Relaxed structures: Cmcm YGe3(010) on Pm-3m CuAu3(100)

1 cell of YGe3(010) on 1 of CuAu3(100), with [100] along [010]; the film is strained by +2.9% and +0.0% in the plane and −0.8% along its normal. The learned potential PET-MAD placed the film on the substrate, for up to three pairs of terminations. DFT then relaxed up to 6 Å on each side of the interface, with the rest of the substrate held and the rest of the film rigid, and the same atoms of each slab alone.

The interface (9 Au, 3 Cu, 12 Ge and 4 Y atoms), relaxed in r2SCAN+rVV10:
28
Lattice="3.9988 0 0 0 3.9988 0 0 0 44.8" pbc="T T F"
Au 0.001 1.996 6.996
Au 2 3.995 6.994
Cu 0 0.001 8.935
Au 1.999 1.998 8.976
Au 0.001 1.999 10.965
Au 2 3.998 10.964
Cu 0.002 0.003 12.968
Au 2.001 2.001 12.951
Au 2.002 0.003 14.938
Au 0.002 2.005 14.97
Cu 0.004 0.012 16.785
Au 2.002 1.997 17.064
Y 0.002 2.063 19.253
Ge 2.001 0.064 20.101
Ge 2.001 2.061 21.721
Y 0.002 0.064 22.667
Ge 2.001 0.068 24.899
Ge 0.005 2.065 24.931
Ge 2.005 0.065 27.368
Ge 0.004 2.067 27.398
Y 2.004 2.065 29.629
Ge 0.005 0.067 30.574
Ge 0.003 2.068 32.164
Y 2.002 0.067 33.112
Ge 3.995 0.059 35.365
Ge 2.016 2.068 35.396
Ge 0.005 0.06 37.866
Ge 2.001 2.059 37.886

The strained slab of Cmcm YGe3(010) alone (12 Ge and 4 Y atoms), relaxed in r2SCAN+rVV10:
16
Lattice="3.9988 0 0 0 3.9988 0 0 0 32" pbc="T T F"
Y 0.003 2.076 6.812
Ge 2.002 0.077 7.329
Ge 2.002 2.075 9.062
Y 0.003 0.075 9.983
Ge 2.002 0.077 12.194
Ge 0.006 2.074 12.226
Ge 2.006 0.074 14.663
Ge 0.004 2.076 14.694
Y 2.005 2.074 16.924
Ge 0.006 0.076 17.869
Ge 0.004 2.077 19.459
Y 2.003 0.076 20.407
Ge 3.996 0.069 22.66
Ge 2.017 2.077 22.691
Ge 0.006 0.07 25.161
Ge 2.002 2.069 25.181

The interface (9 Au, 3 Cu, 12 Ge and 4 Y atoms), relaxed in r2SCAN+rVV10:
28
Lattice="3.9988 0 0 0 3.9988 0 0 0 44.8" pbc="T T F"
Au 2.002 1.996 6.892
Cu 0.001 0.002 7.122
Au 3.997 2 8.95
Au 1.999 0.001 8.951
Cu 3.994 0.002 10.951
Au 2 2 10.97
Au 1.996 0 12.953
Au 3.996 1.999 12.954
Au 1.994 1.998 14.93
Cu 3.994 3.998 14.931
Au 1.993 3.996 16.945
Au 3.992 1.997 16.974
Y 1.988 1.989 19.305
Ge 3.986 3.987 20.234
Ge 3.985 1.987 21.846
Y 1.986 3.986 22.784
Ge 3.985 3.988 25.02
Ge 1.988 1.986 25.052
Ge 1.987 1.988 27.52
Ge 3.989 3.985 27.489
Y 3.987 1.986 29.75
Ge 1.989 3.987 30.695
Ge 1.986 1.99 32.285
Y 3.986 3.987 33.233
Ge 0.001 1.989 35.517
Ge 1.98 3.979 35.486
Ge 3.985 1.981 38.008
Ge 1.989 3.981 37.987

The interface (9 Au, 3 Cu, 12 Ge and 4 Y atoms), relaxed in r2SCAN+rVV10:
28
Lattice="3.9988 0 0 0 3.9988 0 0 0 44.8" pbc="T T F"
Au 0.001 1.996 7.117
Au 2 3.995 7.115
Cu 0 0.001 9.055
Au 1.999 1.998 9.097
Au 0.001 1.999 11.086
Au 2 3.998 11.085
Au 1.992 1.996 13.076
Cu 3.996 3.994 13.094
Au 3.983 1.986 15.076
Au 1.989 3.992 15.077
Cu 0.001 3.971 17.031
Au 1.963 2.005 17.136
Ge 0.992 0.841 19.18
Ge 3.105 2.993 19.17
Y 2.998 0.982 21.468
Ge 0.993 2.98 22.395
Ge 1.008 0.977 23.983
Y 3.008 2.975 24.931
Ge 3.009 0.974 27.193
Ge 1.007 2.976 27.162
Ge 1.011 2.973 29.63
Ge 3.008 0.976 29.661
Y 1.01 0.974 31.892
Ge 3.01 2.975 32.836
Ge 3.008 0.975 34.447
Y 1.008 2.972 35.286
Ge 1.038 0.98 37.724
Ge 3.007 2.95 37.712

The strained slab of Cmcm YGe3(010) alone (12 Ge and 4 Y atoms), relaxed in r2SCAN+rVV10:
16
Lattice="3.9988 0 0 0 3.9988 0 0 0 33.6" pbc="T T F"
Ge 2.983 2.757 7.239
Ge 0.984 3.356 8.562
Y 2.983 1.05 10.021
Ge 0.984 3.003 11.079
Ge 0.985 0.985 12.611
Y 2.984 2.983 13.559
Ge 2.986 0.982 15.821
Ge 0.984 2.984 15.79
Ge 2.985 0.984 18.289
Ge 0.988 2.981 18.258
Y 0.986 0.982 20.52
Ge 2.986 2.983 21.464
Ge 2.985 0.983 23.075
Y 0.985 2.98 23.914
Ge 2.983 2.958 26.339
Ge 1.014 0.988 26.352
